Relaxed structures from a DFT study of Al(CH3)Cl adsorbed on Al-terminated RuAl(100)

They can include metastable forms and reference structures, such as a clean host or a free molecule. Learned potentials proposed many of the starting structures, and made any amorphous part.

A slab (Al49CClH3Ru36), relaxed in rev-vdW-DF2 with the first 48 atoms held:
90
Lattice="10.7907 0 0 -4.1503 9.9606 0 0 0 27.5" pbc="T T F"
Al 0 0 6
Al 4.15 0.83 6
Al 8.3 1.66 6
Al 1.66 2.49 6
Al 5.81 3.32 6
Al -0.83 4.15 6
Al 3.32 4.98 6
Al 7.471 5.81 6
Al 0.83 6.64 6
Al 4.98 7.471 6
Al -1.66 8.3 6
Al 2.49 9.131 6
Ru 2.075 0.415 7.496
Ru 6.225 1.245 7.496
Ru -0.415 2.075 7.496
Ru 3.735 2.905 7.496
Ru 7.886 3.735 7.496
Ru 1.245 4.565 7.496
Ru 5.395 5.395 7.496
Ru -1.245 6.225 7.496
Ru 2.905 7.056 7.496
Ru 7.055 7.886 7.496
Ru 0.415 8.716 7.496
Ru 4.565 9.546 7.496
Al 0 0 8.993
Al 4.15 0.83 8.993
Al 8.3 1.66 8.993
Al 1.66 2.49 8.993
Al 5.81 3.32 8.993
Al -0.83 4.15 8.993
Al 3.32 4.98 8.993
Al 7.471 5.81 8.993
Al 0.83 6.64 8.993
Al 4.98 7.471 8.993
Al -1.66 8.3 8.993
Al 2.49 9.131 8.993
Ru 2.075 0.415 10.489
Ru 6.225 1.245 10.489
Ru -0.415 2.075 10.489
Ru 3.735 2.905 10.489
Ru 7.886 3.735 10.489
Ru 1.245 4.565 10.489
Ru 5.395 5.395 10.489
Ru -1.245 6.225 10.489
Ru 2.905 7.056 10.489
Ru 7.055 7.886 10.489
Ru 0.415 8.716 10.489
Ru 4.565 9.546 10.489
Al 4.153 0.815 11.949
Al 8.304 1.653 11.959
Al 1.66 2.491 11.954
Al 5.81 3.341 11.954
Al -0.83 4.147 11.953
Al 3.316 5.005 11.992
Al 7.454 5.808 11.952
Al 0.856 6.642 11.983
Al 4.957 7.471 12
Al -1.656 8.305 11.953
Al 2.501 9.109 11.994
Al 6.64 9.957 11.958
Ru 2.086 0.416 13.518
Ru 6.22 1.275 13.498
Ru -0.411 2.077 13.502
Ru 3.742 2.878 13.497
Ru 7.884 3.732 13.524
Ru 1.255 4.575 13.519
Ru 5.372 5.428 13.523
Ru -1.27 6.217 13.485
Ru 7.07 7.888 13.519
Ru 0.437 8.699 13.512
Ru 4.565 9.522 13.532
Ru 2.918 7.06 14.123
Al 0.007 0.016 14.769
Al 4.151 0.806 14.779
Al 8.317 1.651 14.772
Al 1.651 2.487 14.776
Al 5.812 3.357 14.774
Al -0.828 4.14 14.774
Al 7.46 5.796 14.769
Al 0.647 6.598 14.825
Al -1.654 8.307 14.773
Al 3.36 4.795 14.858
Al 2.464 9.323 14.859
Al 5.184 7.517 14.974
Al 2.906 7.06 16.55
Cl 5.012 7.474 17.416
H 0.717 6.663 17.923
C 1.782 6.834 18.153
H 2.136 5.978 18.749
H 1.846 7.729 18.793

A slab (Al49CClH3Ru36), relaxed in rev-vdW-DF2 with the first 48 atoms held:
90
Lattice="10.7907 0 0 -4.1503 9.9606 0 0 0 27.5" pbc="T T F"
Al 0 0 6
Al 4.15 0.83 6
Al 8.3 1.66 6
Al 1.66 2.49 6
Al 5.81 3.32 6
Al -0.83 4.15 6
Al 3.32 4.98 6
Al 7.471 5.81 6
Al 0.83 6.64 6
Al 4.98 7.471 6
Al -1.66 8.3 6
Al 2.49 9.131 6
Ru 2.075 0.415 7.496
Ru 6.225 1.245 7.496
Ru -0.415 2.075 7.496
Ru 3.735 2.905 7.496
Ru 7.886 3.735 7.496
Ru 1.245 4.565 7.496
Ru 5.395 5.395 7.496
Ru -1.245 6.225 7.496
Ru 2.905 7.056 7.496
Ru 7.055 7.886 7.496
Ru 0.415 8.716 7.496
Ru 4.565 9.546 7.496
Al 0 0 8.993
Al 4.15 0.83 8.993
Al 8.3 1.66 8.993
Al 1.66 2.49 8.993
Al 5.81 3.32 8.993
Al -0.83 4.15 8.993
Al 3.32 4.98 8.993
Al 7.471 5.81 8.993
Al 0.83 6.64 8.993
Al 4.98 7.471 8.993
Al -1.66 8.3 8.993
Al 2.49 9.131 8.993
Ru 2.075 0.415 10.489
Ru 6.225 1.245 10.489
Ru -0.415 2.075 10.489
Ru 3.735 2.905 10.489
Ru 7.886 3.735 10.489
Ru 1.245 4.565 10.489
Ru 5.395 5.395 10.489
Ru -1.245 6.225 10.489
Ru 2.905 7.056 10.489
Ru 7.055 7.886 10.489
Ru 0.415 8.716 10.489
Ru 4.565 9.546 10.489
Al 4.151 0.847 11.96
Al 8.299 1.645 11.971
Al 1.664 2.495 11.965
Al 5.809 3.322 11.972
Al -0.827 4.15 11.962
Al 3.32 5.008 12
Al 7.46 5.804 11.967
Al 0.862 6.643 11.979
Al 4.964 7.464 12.002
Al -1.666 8.299 11.952
Al 2.504 9.107 12.001
Al 6.624 9.955 11.968
Ru 2.072 0.416 13.509
Ru 6.222 1.242 13.524
Ru -0.417 2.076 13.508
Ru 3.732 2.917 13.535
Ru 7.897 3.722 13.524
Ru 1.254 4.573 13.518
Ru 5.386 5.392 13.54
Ru -1.245 6.223 13.502
Ru 7.068 7.884 13.516
Ru 0.41 8.725 13.472
Ru 4.546 9.521 13.549
Ru 2.938 7.054 13.702
Al 10.782 0.001 14.766
Al 4.139 0.83 14.78
Al 8.305 1.635 14.793
Al 1.652 2.493 14.779
Al 5.813 3.327 14.786
Al -0.811 4.152 14.786
Al 7.473 5.795 14.77
Al 0.787 6.665 14.787
Al -1.646 8.304 14.776
Al 3.318 4.929 14.933
Al 5.098 7.464 14.93
Al 2.4 9.21 14.951
Al 3.085 7.405 16.613
H 6.086 7.192 16.974
C 5.1 7.639 17.223
Cl 3.03 5.127 17.309
H 5.272 8.699 17.46
H 4.847 7.116 18.163

A slab (Al49CClH3Ru36), relaxed in rev-vdW-DF2 with the first 48 atoms held:
90
Lattice="10.7907 0 0 -4.1503 9.9606 0 0 0 27.5" pbc="T T F"
Al 0 0 6
Al 4.15 0.83 6
Al 8.3 1.66 6
Al 1.66 2.49 6
Al 5.81 3.32 6
Al -0.83 4.15 6
Al 3.32 4.98 6
Al 7.471 5.81 6
Al 0.83 6.64 6
Al 4.98 7.471 6
Al -1.66 8.3 6
Al 2.49 9.131 6
Ru 2.075 0.415 7.496
Ru 6.225 1.245 7.496
Ru -0.415 2.075 7.496
Ru 3.735 2.905 7.496
Ru 7.886 3.735 7.496
Ru 1.245 4.565 7.496
Ru 5.395 5.395 7.496
Ru -1.245 6.225 7.496
Ru 2.905 7.056 7.496
Ru 7.055 7.886 7.496
Ru 0.415 8.716 7.496
Ru 4.565 9.546 7.496
Al 0 0 8.993
Al 4.15 0.83 8.993
Al 8.3 1.66 8.993
Al 1.66 2.49 8.993
Al 5.81 3.32 8.993
Al -0.83 4.15 8.993
Al 3.32 4.98 8.993
Al 7.471 5.81 8.993
Al 0.83 6.64 8.993
Al 4.98 7.471 8.993
Al -1.66 8.3 8.993
Al 2.49 9.131 8.993
Ru 2.075 0.415 10.489
Ru 6.225 1.245 10.489
Ru -0.415 2.075 10.489
Ru 3.735 2.905 10.489
Ru 7.886 3.735 10.489
Ru 1.245 4.565 10.489
Ru 5.395 5.395 10.489
Ru -1.245 6.225 10.489
Ru 2.905 7.056 10.489
Ru 7.055 7.886 10.489
Ru 0.415 8.716 10.489
Ru 4.565 9.546 10.489
Al 0 0.003 11.967
Al 4.15 0.839 11.971
Al 8.303 1.663 11.969
Al 1.658 2.502 11.988
Al 5.806 3.317 11.973
Al -0.813 4.152 11.979
Al 3.309 4.974 11.997
Al 7.464 5.806 11.967
Al 0.831 6.625 11.975
Al 4.981 7.468 11.966
Al -1.661 8.306 11.966
Al 2.489 9.13 11.966
Ru 2.071 0.421 13.525
Ru 6.233 1.24 13.533
Ru -0.406 2.077 13.528
Ru 3.717 2.916 13.532
Ru 7.884 3.736 13.528
Ru 5.386 5.393 13.527
Ru -1.255 6.231 13.513
Ru 2.906 7.045 13.505
Ru 7.052 7.885 13.52
Ru 0.413 8.722 13.52
Ru 4.563 9.544 13.519
Ru 1.263 4.554 13.601
Al 10.788 0.001 14.788
Al 4.145 0.849 14.781
Al 8.318 1.661 14.793
Al 5.789 3.317 14.79
Al -0.833 4.154 14.789
Al 7.463 5.811 14.789
Al 0.827 6.654 14.78
Al 4.97 7.466 14.79
Al -1.665 8.309 14.789
Al 2.493 9.108 14.788
Al 1.664 2.451 14.922
Al 3.396 4.999 15.003
Al 1.973 4.759 17.048
Cl 1.566 2.462 17.333
H -0.421 5.185 18.032
H 0.489 6.717 17.973
C 0.576 5.635 18.163
H 0.855 5.514 19.224

A slab (Al49CClH3Ru36), relaxed in rev-vdW-DF2 with the first 48 atoms held:
90
Lattice="10.7907 0 0 -4.1503 9.9606 0 0 0 27.5" pbc="T T F"
Al 0 0 6
Al 4.15 0.83 6
Al 8.3 1.66 6
Al 1.66 2.49 6
Al 5.81 3.32 6
Al -0.83 4.15 6
Al 3.32 4.98 6
Al 7.471 5.81 6
Al 0.83 6.64 6
Al 4.98 7.471 6
Al -1.66 8.3 6
Al 2.49 9.131 6
Ru 2.075 0.415 7.496
Ru 6.225 1.245 7.496
Ru -0.415 2.075 7.496
Ru 3.735 2.905 7.496
Ru 7.886 3.735 7.496
Ru 1.245 4.565 7.496
Ru 5.395 5.395 7.496
Ru -1.245 6.225 7.496
Ru 2.905 7.056 7.496
Ru 7.055 7.886 7.496
Ru 0.415 8.716 7.496
Ru 4.565 9.546 7.496
Al 0 0 8.993
Al 4.15 0.83 8.993
Al 8.3 1.66 8.993
Al 1.66 2.49 8.993
Al 5.81 3.32 8.993
Al -0.83 4.15 8.993
Al 3.32 4.98 8.993
Al 7.471 5.81 8.993
Al 0.83 6.64 8.993
Al 4.98 7.471 8.993
Al -1.66 8.3 8.993
Al 2.49 9.131 8.993
Ru 2.075 0.415 10.489
Ru 6.225 1.245 10.489
Ru -0.415 2.075 10.489
Ru 3.735 2.905 10.489
Ru 7.886 3.735 10.489
Ru 1.245 4.565 10.489
Ru 5.395 5.395 10.489
Ru -1.245 6.225 10.489
Ru 2.905 7.056 10.489
Ru 7.055 7.886 10.489
Ru 0.415 8.716 10.489
Ru 4.565 9.546 10.489
Al 4.152 0.831 11.966
Al 8.302 1.665 11.973
Al 1.661 2.491 11.966
Al 5.812 3.333 11.997
Al -0.839 4.147 11.971
Al 3.335 4.985 11.975
Al 7.459 5.807 11.988
Al 0.825 6.639 11.965
Al 4.985 7.454 11.979
Al -1.663 8.299 11.968
Al 2.491 9.138 11.967
Al 6.639 9.957 11.969
Ru 2.076 0.417 13.519
Ru 6.224 1.255 13.526
Ru -0.407 2.07 13.533
Ru 3.745 2.909 13.505
Ru 7.869 3.748 13.532
Ru 1.239 4.565 13.52
Ru -1.252 6.226 13.525
Ru 2.896 7.062 13.513
Ru 7.057 7.877 13.528
Ru 0.414 8.719 13.52
Ru 4.564 9.547 13.528
Ru 5.413 5.383 13.602
Al 4.15 0.842 14.79
Al 8.296 1.681 14.789
Al 1.682 2.496 14.788
Al -0.85 4.148 14.781
Al 3.307 4.978 14.779
Al 0.82 6.641 14.789
Al 4.976 7.472 14.789
Al -1.662 8.303 14.788
Al 2.487 9.138 14.789
Al 6.646 9.945 14.793
Al 7.508 5.822 14.922
Al 5.822 3.243 15.002
Al 5.496 4.648 17.047
Cl 7.46 5.907 17.333
H 3.116 5.265 17.963
H 4.183 6.691 18.033
C 4.148 5.598 18.161
H 4.357 5.383 19.223

A slab (Al49CClH3Ru36), relaxed in rev-vdW-DF2 with the first 48 atoms held:
90
Lattice="10.7907 0 0 -4.1503 9.9606 0 0 0 27.5" pbc="T T F"
Al 0 0 6
Al 4.15 0.83 6
Al 8.3 1.66 6
Al 1.66 2.49 6
Al 5.81 3.32 6
Al -0.83 4.15 6
Al 3.32 4.98 6
Al 7.471 5.81 6
Al 0.83 6.64 6
Al 4.98 7.471 6
Al -1.66 8.3 6
Al 2.49 9.131 6
Ru 2.075 0.415 7.496
Ru 6.225 1.245 7.496
Ru -0.415 2.075 7.496
Ru 3.735 2.905 7.496
Ru 7.886 3.735 7.496
Ru 1.245 4.565 7.496
Ru 5.395 5.395 7.496
Ru -1.245 6.225 7.496
Ru 2.905 7.056 7.496
Ru 7.055 7.886 7.496
Ru 0.415 8.716 7.496
Ru 4.565 9.546 7.496
Al 0 0 8.993
Al 4.15 0.83 8.993
Al 8.3 1.66 8.993
Al 1.66 2.49 8.993
Al 5.81 3.32 8.993
Al -0.83 4.15 8.993
Al 3.32 4.98 8.993
Al 7.471 5.81 8.993
Al 0.83 6.64 8.993
Al 4.98 7.471 8.993
Al -1.66 8.3 8.993
Al 2.49 9.131 8.993
Ru 2.075 0.415 10.489
Ru 6.225 1.245 10.489
Ru -0.415 2.075 10.489
Ru 3.735 2.905 10.489
Ru 7.886 3.735 10.489
Ru 1.245 4.565 10.489
Ru 5.395 5.395 10.489
Ru -1.245 6.225 10.489
Ru 2.905 7.056 10.489
Ru 7.055 7.886 10.489
Ru 0.415 8.716 10.489
Ru 4.565 9.546 10.489
Al 4.152 0.815 11.975
Al 8.301 1.658 11.966
Al 1.659 2.496 11.966
Al 5.81 3.319 11.966
Al -0.83 4.153 11.968
Al 3.32 4.989 11.971
Al 7.473 5.813 11.97
Al 0.828 6.652 11.988
Al 4.976 7.467 11.973
Al -1.643 8.302 11.979
Al 2.479 9.124 11.996
Al 6.634 9.957 11.967
Ru 2.065 0.421 13.513
Ru 6.226 1.234 13.506
Ru -0.418 2.075 13.52
Ru 3.733 2.911 13.52
Ru 7.884 3.733 13.519
Ru 1.242 4.571 13.526
Ru 5.403 5.39 13.533
Ru -1.236 6.227 13.528
Ru 2.887 7.066 13.532
Ru 7.054 7.886 13.527
Ru 4.556 9.544 13.526
Ru 0.433 8.704 13.599
Al 10.783 0 14.789
Al 4.147 0.842 14.779
Al 8.29 1.655 14.79
Al 1.656 2.499 14.79
Al 5.813 3.297 14.789
Al -0.832 4.151 14.789
Al 3.315 4.999 14.781
Al 7.487 5.812 14.793
Al 4.959 7.467 14.789
Al -1.663 8.305 14.788
Al 0.834 6.603 14.923
Al 2.566 9.149 15.003
Al 1.157 8.917 17.06
Cl 0.742 6.617 17.334
H 3.814 0.913 17.966
H -1.235 9.338 18.05
C -0.241 9.795 18.172
H 0.04 9.693 19.235
